Relaxed surfaces of LaBN2 (R-3c)

Miller indices refer to the conventional cell with roughly a = 12.2 Å, c = 7.2 Å. A slab's termination, or an adsorbate's site, needn't be the most stable one. Unless it was free, the lattice is the bulk crystal's, which may come from another functional.

A (10-11) slab (12 B, 12 La and 24 N atoms), relaxed in r2SCAN+rVV10:
48
Lattice="7.4653 0 0 -2.5928 7.0006 0 0 0 27.3684" pbc="T T F"
N 1.836 5.18 8.242
B 3.105 5.72 8.689
N 4.272 4.859 8.813
La 5.188 2.69 9.106
N 5.696 0.123 9.23
La 1.41 3.252 9.183
B -1.979 5.4 9.402
N -0.79 4.51 9.602
La 0.606 6.624 9.557
B 6.904 0.554 9.913
N -1.894 6.8 9.862
N 3.28 2.073 10.63
N -0.586 1.798 10.717
B 3.219 3.307 11.451
N 1.982 4.098 11.453
La -0.514 4.031 12.032
La 1.204 0.74 12.169
B 1.985 5.382 12.178
N 0.774 6.231 12.164
N 4.393 3.698 12.251
La 4.95 1.206 12.444
B 4.363 5.018 12.9
N 3.16 5.85 12.911
N -1.897 5.519 13.594
N -0.382 1.932 13.775
N 2.026 1.601 14.457
B 0.823 2.433 14.468
La 0.236 6.245 14.924
N 0.792 3.752 15.117
N 4.411 1.22 15.204
B 3.201 2.068 15.19
La 3.982 6.71 15.2
La 5.7 3.42 15.337
N 3.204 3.353 15.915
B 1.967 4.144 15.917
N 1.906 5.378 16.738
N -1.693 5.652 16.651
N 7.08 0.651 17.507
B -1.718 6.897 17.456
La 4.58 0.826 17.812
N 5.976 2.94 17.766
B -0.301 2.05 17.966
N 2.083 0.327 18.138
La 3.776 4.199 18.186
La -0.002 4.761 18.262
N 0.914 2.592 18.555
B 2.08 1.73 18.679
N 3.35 2.271 19.127

A (01-12) slab (24 B, 24 La and 48 N atoms), relaxed in r2SCAN+rVV10:
96
Lattice="7.4653 0 0 0 12.2546 0 0 0 28.8724" pbc="T T F"
La 3.403 2.623 8.077
La 7.136 3.504 8.077
N 5.65 1.628 8.557
N 1.918 4.499 8.557
B 6.868 0.8 8.875
B 3.136 5.328 8.875
N 0.714 1.543 9.025
N 4.446 4.585 9.025
N 3.074 6.759 9.08
N 6.806 11.623 9.08
La 0.729 6.887 9.376
B 4.262 7.567 9.393
B 0.53 10.815 9.393
La 4.461 11.495 9.376
N 4.23 9.023 9.538
N 0.498 9.359 9.538
B 1.808 0.732 9.643
B 5.541 5.396 9.643
N 5.531 6.825 9.749
N 1.799 11.557 9.749
N 2.993 1.506 10.124
N 6.726 4.621 10.124
La 5.055 2.842 11.042
La 1.322 3.285 11.042
La 6.117 8.949 11.066
La 2.384 9.433 11.066
N 0.769 7.545 11.888
N 4.501 10.837 11.888
N 5.668 0.777 12.299
N 1.935 5.351 12.299
B 1.965 6.818 12.347
B 5.698 11.564 12.347
La 3.124 0.545 12.723
B 6.875 1.477 12.729
N 6.882 2.957 12.746
N 3.149 3.17 12.746
B 3.143 4.65 12.729
La 6.857 5.583 12.723
N 3.103 7.582 12.855
N 6.836 10.8 12.855
N 0.636 0.773 13.096
N 4.369 5.354 13.096
B 4.332 6.833 13.179
B 0.599 11.549 13.179
N 5.56 7.55 13.593
N 1.828 10.832 13.593
La 0.351 8.872 14.162
La 4.084 9.51 14.162
La 1.102 2.744 14.71
La 4.834 3.383 14.71
N 3.358 1.422 15.279
N 7.091 4.705 15.279
B 4.587 0.706 15.693
B 0.854 5.421 15.693
N 0.817 6.9 15.776
N 4.55 11.482 15.776
N 5.815 1.454 16.017
N 2.083 4.673 16.017
La 5.794 6.672 16.15
B 2.043 7.605 16.143
N 2.037 9.084 16.127
N 5.769 9.297 16.127
B 5.776 10.777 16.143
La 2.061 11.71 16.15
B 6.953 0.691 16.526
B 3.22 5.437 16.526
N 3.251 6.904 16.574
N 6.983 11.478 16.574
N 0.684 1.418 16.984
N 4.417 4.71 16.984
La 2.802 2.822 17.806
La 6.534 3.306 17.806
La 3.864 8.97 17.83
La 0.131 9.412 17.83
N 5.925 7.633 18.748
N 2.193 10.748 18.748
N 3.387 0.698 19.123
N 7.12 5.43 19.123
B 7.11 6.859 19.229
B 3.377 11.523 19.229
N 4.688 2.896 19.335
N 0.955 3.231 19.335
La 0.724 0.76 19.497
B 4.656 1.44 19.479
B 0.923 4.688 19.479
La 4.457 5.368 19.497
N 5.844 0.632 19.792
N 2.112 5.495 19.792
N 0.739 7.67 19.847
N 4.472 10.712 19.847
B 2.05 6.927 19.997
B 5.783 11.455 19.997
N 3.268 7.755 20.315
N 7.001 10.627 20.315
La 5.515 8.75 20.795
La 1.782 9.632 20.795

A (0001) slab (30 B, 30 La and 60 N atoms), relaxed in r2SCAN+rVV10:
120
Lattice="12.2546 0 0 6.1273 10.6128 0 0 0 26.358" pbc="T T F"
N 9.291 0.02 8.028
B 12.967 1.272 7.995
N 1.5 2.557 8.028
La 14.834 4.588 7.994
La 8.811 6.085 7.994
N 7.592 8.036 8.028
B 6.872 9.36 7.995
La 13.119 10.553 7.994
B 16.924 10.594 7.995
N 11.522 1.282 8.065
N 17.638 9.338 8.065
N 7.603 10.606 8.065
N 12.908 5.746 8.914
N 10.777 7.174 8.914
N 13.079 8.305 8.914
B 11.433 5.854 8.991
B 13.723 6.974 8.991
B 11.608 8.397 8.991
La 3.254 1.154 9.055
La 9.629 2.241 9.055
La 5.499 7.218 9.055
N 10.565 4.691 9.163
N 15.164 6.803 9.163
N 11.035 9.731 9.163
N 5.411 2.243 9.959
B 6.871 2.293 10.03
B 4.678 3.516 10.03
N 7.606 3.564 9.959
N 5.365 4.805 9.959
B 6.833 4.804 10.03
La 12.662 3.472 10.137
La 8.931 8.524 10.137
La 15.171 9.229 10.137
N 7.609 1.017 10.168
N 3.204 3.515 10.168
N 7.57 6.081 10.168
N 2.923 0.1 11.39
La 5.612 0.074 11.407
N 10.706 2.482 11.39
La 9.384 4.823 11.407
La 3.386 5.716 11.407
N 4.752 8.031 11.39
B 1.441 0.053 11.456
B 11.489 1.221 11.456
N 12.945 1.311 11.488
B 5.453 9.339 11.456
N 6.917 9.359 11.488
N 16.902 10.556 11.488
N 13.669 4.506 12.527
N 9.322 7.135 12.527
N 13.773 9.585 12.527
La 8.898 1.211 12.616
La 2.727 2.301 12.616
N 11.478 5.805 12.588
B 12.954 5.796 12.558
N 13.743 7.038 12.588
La 6.757 7.101 12.616
B 10.797 7.109 12.558
B 13.012 8.32 12.558
N 11.543 8.383 12.588
La 11.625 3.512 13.742
La 15.655 8.312 13.742
La 9.484 9.402 13.742
N 4.609 1.028 13.831
N 6.839 2.23 13.77
B 5.37 2.292 13.8
B 7.584 3.504 13.8
N 9.06 3.477 13.831
N 4.639 3.575 13.77
B 5.428 4.816 13.8
N 6.904 4.808 13.77
N 4.713 6.107 13.831
N 1.48 0.057 14.87
N 11.465 1.253 14.87
B 12.929 1.274 14.902
N 5.437 9.302 14.87
B 6.893 9.392 14.902
B 16.941 10.56 14.902
N 13.63 2.582 14.968
La 14.996 4.897 14.951
La 8.998 5.79 14.951
N 7.675 8.131 14.968
La 12.77 10.538 14.951
N 15.458 10.513 14.968
La 3.211 1.384 16.222
La 9.451 2.089 16.222
N 10.812 4.532 16.19
La 5.72 7.14 16.222
N 15.178 7.098 16.19
N 10.773 9.596 16.19
B 11.549 5.809 16.328
B 13.704 7.097 16.328
B 11.511 8.319 16.328
N 13.017 5.807 16.399
N 10.775 7.049 16.399
N 12.971 8.369 16.399
N 7.347 0.882 17.195
N 3.218 3.809 17.195
N 7.817 5.921 17.195
La 12.883 3.395 17.303
La 8.753 8.372 17.303
La 15.128 9.459 17.303
B 6.774 2.215 17.367
N 5.303 2.308 17.444
N 7.605 3.439 17.444
B 4.659 3.639 17.367
B 6.949 4.759 17.367
N 5.474 4.866 17.444
N 10.778 0.006 18.293
N 0.744 1.275 18.293
N 10.79 2.577 18.33
N 16.882 8.056 18.33
N 6.86 9.331 18.293
N 9.091 10.592 18.33
B 1.458 0.019 18.363
La 5.263 0.06 18.364
B 11.51 1.253 18.363
La 9.571 4.528 18.364
La 3.548 6.025 18.364
B 5.415 9.341 18.363

A (02-21) slab (18 B, 18 La and 36 N atoms), relaxed in r2SCAN+rVV10:
72
Lattice="8.5294 0 0 -0.2741 8.525 0 0 0 28.3527" pbc="T T F"
N 7.013 5.448 8.083
B 5.972 6.2 8.455
La 5.606 1.358 8.642
N 7.5 3.061 8.833
B 6.583 4.174 8.767
La 0.942 1.371 9.044
N 4.812 6.597 8.995
N 3.35 1.498 9.084
La 0.799 5.108 9.138
N 1.023 7.478 9.253
N 5.35 4.128 9.601
B 4.451 5.314 9.78
N 7.657 0.027 10.062
B -0.173 7.455 10.081
La 3.122 7.823 10.484
N 3.315 5.328 10.696
N 8.198 6.258 10.945
N 5.566 1.049 11.024
La 3.568 2.85 11.037
N 1.039 3.156 11.063
B 6.325 8.514 11.051
La 7.049 3.201 11.393
N 2.06 1.02 12.03
B 7.221 6.373 12.02
B 1.039 2.075 12.091
N 6.24 7.459 12.086
La 1.289 5.283 12.713
N -0.008 2.097 13.118
N 7.267 5.36 13.082
N 2.797 7.45 13.085
B 1.753 8.503 13.061
La 4.723 5.689 13.2
N 5.147 3.176 13.277
La 5.236 0.631 13.493
B 8.475 0.997 14.089
N 0.712 8.478 14.109
N 3.005 4.168 14.244
B 4.045 3.124 14.264
La 7.284 3.49 14.86
N 7.373 0.945 15.076
N 3.998 2.024 15.235
La 7.523 6.957 15.153
B 1.964 4.143 15.292
N 0.92 5.196 15.267
N 4.979 7.286 15.271
La 2.428 7.363 15.639
B 2.952 2.046 16.262
N 1.931 3.101 16.323
N 6.006 5.187 16.266
B 5.025 6.273 16.333
La 5.471 0.92 16.96
N 2.951 0.965 17.29
La 0.422 1.271 17.316
N 6.954 3.072 17.329
B 5.921 4.132 17.302
N 4.047 6.388 17.408
N 0.402 7.317 17.657
La 0.595 4.823 17.868
N 4.863 4.094 18.291
B 3.89 5.191 18.272
B 7.795 7.332 18.573
N 6.896 8.518 18.751
N 2.694 5.168 19.1
La 2.918 7.538 19.215
N 0.64 2.623 19.269
La 3.049 2.75 19.308
N 7.434 6.049 19.358
N 5.02 1.06 19.52
B 5.663 8.472 19.586
La 6.914 2.763 19.71
B 6.274 6.446 19.898
N 5.233 7.198 20.269
